Relaxed structures: Pmmn Ag3Sn(100) on I4/m Nb21S8(110)

4 cells of Ag3Sn(100) on 3 of Nb21S8(110), with [001] along [001]; the film is strained by −1.4% and −2.5% in the plane and +2.5% along its normal. The learned potential PET-MAD placed the film on the substrate, for up to three pairs of terminations. DFT then relaxed up to 6 Å on each side of the interface, with the rest of the substrate held and the rest of the film rigid, and the same atoms of each slab alone.

The interface (60 Ag, 63 Nb, 24 S and 20 Sn atoms), relaxed in r2SCAN+rVV10:
167
Lattice="-10.0776 0 0 -5.0388 -11.8796 0 0 0 38.4" pbc="T T F"
S -8.396 -1.007 7.677
S -5.037 -1.007 7.677
S -1.678 -1.007 7.677
Nb -10.077 -4.745 8.083
Nb -6.717 -4.745 8.083
Nb -3.358 -4.745 8.083
Nb -11.753 -11.038 8.236
Nb -8.393 -11.038 8.236
Nb -5.034 -11.038 8.236
S -11.759 -6.574 8.484
S -8.4 -6.574 8.484
S -5.041 -6.574 8.484
S -13.436 -9.427 9.16
S -10.077 -9.427 9.16
S -6.718 -9.427 9.16
Nb -10.074 -2.261 9.159
Nb -6.714 -2.261 9.159
Nb -3.355 -2.261 9.159
Nb -13.432 -11.869 10.103
Nb -10.073 -11.869 10.103
Nb -6.714 -11.869 10.103
Nb -11.758 -4.656 10.155
Nb -8.399 -4.656 10.155
Nb -5.039 -4.656 10.155
Nb -10.079 -7.243 10.289
Nb -6.72 -7.243 10.289
Nb -3.361 -7.243 10.289
Nb -11.758 -9.685 11.126
Nb -8.399 -9.685 11.126
Nb -5.04 -9.685 11.126
S -8.396 -2.374 11.052
S -5.037 -2.374 11.052
S -1.678 -2.374 11.052
S -10.078 -5.045 12.065
S -6.718 -5.045 12.065
S -3.359 -5.045 12.065
Nb -10.076 -1.013 12.397
Nb -6.717 -1.013 12.397
Nb -3.357 -1.013 12.397
S -13.436 -10.989 12.542
S -10.077 -10.989 12.542
S -6.718 -10.989 12.542
Nb -11.756 -6.787 12.569
Nb -8.397 -6.787 12.569
Nb -5.038 -6.787 12.569
Nb -8.398 -3.526 13.254
Nb -5.039 -3.526 13.254
Nb -1.68 -3.526 13.254
Nb -13.443 -8.816 13.64
Nb -10.067 -8.814 13.637
Nb -6.716 -8.818 13.655
Nb -10.072 -5.554 14.6
Nb -3.358 -5.551 14.601
Nb -6.717 -5.548 14.61
Nb -8.389 -0.126 14.806
Nb -5.034 -0.121 14.81
Nb -1.683 -0.138 14.791
S -11.751 -10.086 15.094
S -8.384 -10.089 15.13
S -5.052 -10.089 15.125
Nb -10.077 -2.35 15.338
Nb -6.712 -2.33 15.371
Nb -3.363 -2.345 15.355
Nb -11.754 -7.504 15.68
Nb -8.389 -7.495 15.714
Nb -5.048 -7.491 15.71
Nb -11.754 -4.372 16.547
Nb -8.396 -4.351 16.561
Nb -5.033 -4.347 16.565
Nb -13.436 -9.493 16.816
Nb -10.072 -9.498 16.828
Nb -6.717 -9.47 16.87
S -1.676 -1.731 17.125
S -8.402 -1.726 17.184
S -5.03 -1.739 17.216
Nb -8.373 -11.767 17.421
Nb -5.072 -11.757 17.365
Nb -11.747 -11.76 17.471
Nb -10.092 -6.392 17.684
Nb -3.332 -6.374 17.685
Nb -6.716 -6.319 17.755
Nb -10.119 -3.011 18.443
Nb -6.742 -3.021 18.5
Nb -3.279 -2.993 18.486
Nb -11.775 -8.353 18.737
Nb -5.022 -8.18 18.837
Nb -8.401 -8.168 18.854
Sn -13.653 -10.601 19.483
Sn -9.861 -10.555 19.552
Ag -11.725 -5.222 19.613
Sn -4.913 -5.081 19.644
Ag -6.753 -10.304 19.734
Sn -8.524 -5.14 19.697
Ag -10.323 -0.686 20.317
Ag -3.151 -0.733 20.43
Ag -6.751 -0.524 20.489
Ag -10.276 -7.255 20.917
Ag -3.236 -7.08 20.918
Ag -6.625 -7.047 20.903
Ag -8.432 -2.7 20.933
Ag -5.144 -2.672 20.936
Ag -1.562 -2.969 20.985
Ag -11.844 -9.564 21.277
Ag -4.812 -9.375 21.812
Ag -7.034 -10.98 22.713
Ag -7.036 -4.815 22.759
Ag -12.058 -5.083 22.861
Sn -4.555 -0.506 23.022
Ag -9.619 -9.424 23.072
Sn -9.58 -0.537 23.108
Sn -4.686 -6.509 23.244
Ag -6.973 -2.042 23.216
Ag -7.029 -8.207 23.314
Sn -9.379 -6.379 23.312
Ag -9.701 -3.493 23.275
Ag -12.134 -11.071 23.422
Ag -12.105 -7.891 23.375
Ag -4.454 -3.633 23.372
Ag -2.099 -1.946 23.374
Ag -10.379 -10.966 25.683
Ag -5.34 -10.966 25.683
Sn -12.875 -9.478 25.683
Sn -7.836 -9.478 25.683
Ag -10.379 -7.991 25.683
Ag -5.34 -7.991 25.683
Ag -7.821 -6.509 25.683
Ag -2.782 -6.509 25.683
Ag -10.379 -5.026 25.683
Ag -5.34 -5.026 25.683
Sn -7.836 -3.538 25.683
Sn -2.797 -3.538 25.683
Ag -10.379 -2.051 25.683
Ag -5.34 -2.051 25.683
Ag -7.821 -0.569 25.683
Ag -2.782 -0.569 25.683
Ag -12.067 -10.924 28.148
Ag -7.028 -10.924 28.148
Ag -9.526 -9.477 28.144
Ag -4.488 -9.477 28.144
Ag -12.066 -8.031 28.149
Ag -7.027 -8.031 28.149
Sn -9.568 -6.507 28.121
Sn -4.529 -6.507 28.121
Ag -12.067 -4.984 28.148
Ag -7.028 -4.984 28.148
Ag -9.526 -3.538 28.144
Ag -4.488 -3.538 28.144
Ag -7.027 -2.092 28.149
Ag -1.988 -2.092 28.149
Sn -9.568 -0.567 28.121
Sn -4.529 -0.567 28.121
Ag -10.355 -10.954 30.544
Ag -5.316 -10.954 30.544
Ag -10.355 -8.003 30.546
Ag -5.316 -8.003 30.546
Ag -10.355 -5.014 30.544
Ag -5.316 -5.014 30.544
Ag -10.355 -2.063 30.546
Ag -5.316 -2.063 30.546
Ag -7.815 -6.509 30.565
Ag -2.776 -6.509 30.565
Ag -7.815 -0.569 30.565
Ag -2.776 -0.569 30.565
Sn -12.85 -9.476 30.798
Sn -7.811 -9.476 30.798
Sn -7.811 -3.536 30.798
Sn -2.772 -3.536 30.798

The strained slab of Pmmn Ag3Sn(100) alone (60 Ag and 20 Sn atoms), relaxed in r2SCAN+rVV10:
80
Lattice="-10.0776 0 0 -5.0388 -11.8796 0 0 0 24" pbc="T T F"
Sn -12.841 -9.519 6.993
Sn -7.802 -9.519 6.994
Sn -7.802 -3.579 6.993
Sn -2.763 -3.579 6.993
Ag -10.332 -10.984 7.119
Ag -5.293 -10.984 7.119
Ag -10.337 -8.045 7.112
Ag -5.298 -8.045 7.112
Ag -12.829 -6.544 7.115
Ag -7.79 -6.545 7.116
Ag -10.332 -5.043 7.119
Ag -5.293 -5.044 7.119
Ag -10.336 -2.104 7.112
Ag -5.298 -2.105 7.112
Ag -7.79 -0.604 7.116
Ag -2.752 -0.605 7.116
Ag -12.051 -10.963 9.544
Ag -7.012 -10.965 9.544
Ag -12.053 -8.053 9.545
Ag -7.014 -8.054 9.545
Sn -9.559 -6.538 9.545
Sn -4.52 -6.538 9.544
Ag -12.051 -5.025 9.544
Ag -7.013 -5.025 9.544
Ag -7.014 -2.114 9.544
Ag -1.975 -2.114 9.544
Sn -9.559 -0.598 9.545
Sn -4.52 -0.598 9.545
Ag -9.535 -9.508 9.556
Ag -4.496 -9.508 9.556
Ag -9.535 -3.568 9.557
Ag -4.496 -3.568 9.557
Ag -10.362 -10.995 12.002
Ag -5.324 -10.995 12.002
Sn -12.858 -9.507 12.002
Sn -7.82 -9.507 12.002
Ag -10.362 -8.019 12.002
Ag -5.324 -8.019 12.002
Ag -12.843 -6.537 12.002
Ag -7.804 -6.537 12.002
Ag -10.362 -5.055 12.002
Ag -5.324 -5.055 12.002
Sn -7.82 -3.567 12.002
Sn -2.781 -3.567 12.002
Ag -10.362 -2.079 12.002
Ag -5.324 -2.079 12.002
Ag -7.804 -0.597 12.002
Ag -2.765 -0.597 12.002
Sn -9.552 -6.535 14.44
Sn -4.513 -6.535 14.44
Sn -9.552 -0.595 14.44
Sn -4.513 -0.595 14.44
Ag -12.051 -10.953 14.468
Ag -7.012 -10.953 14.468
Ag -9.51 -9.506 14.463
Ag -4.471 -9.506 14.463
Ag -12.049 -8.06 14.468
Ag -7.011 -8.06 14.468
Ag -12.051 -5.013 14.468
Ag -7.012 -5.013 14.468
Ag -9.51 -3.566 14.463
Ag -4.471 -3.566 14.463
Ag -7.011 -2.12 14.468
Ag -1.972 -2.12 14.468
Ag -10.338 -10.982 16.864
Ag -5.3 -10.982 16.864
Ag -10.339 -8.031 16.865
Ag -5.3 -8.031 16.865
Ag -12.837 -6.538 16.884
Ag -7.799 -6.538 16.884
Ag -10.338 -5.042 16.864
Ag -5.3 -5.042 16.864
Ag -10.339 -2.091 16.865
Ag -5.3 -2.091 16.865
Ag -7.799 -0.598 16.884
Ag -2.76 -0.598 16.884
Sn -12.833 -9.504 17.118
Sn -7.795 -9.504 17.118
Sn -7.795 -3.564 17.118
Sn -2.756 -3.564 17.118
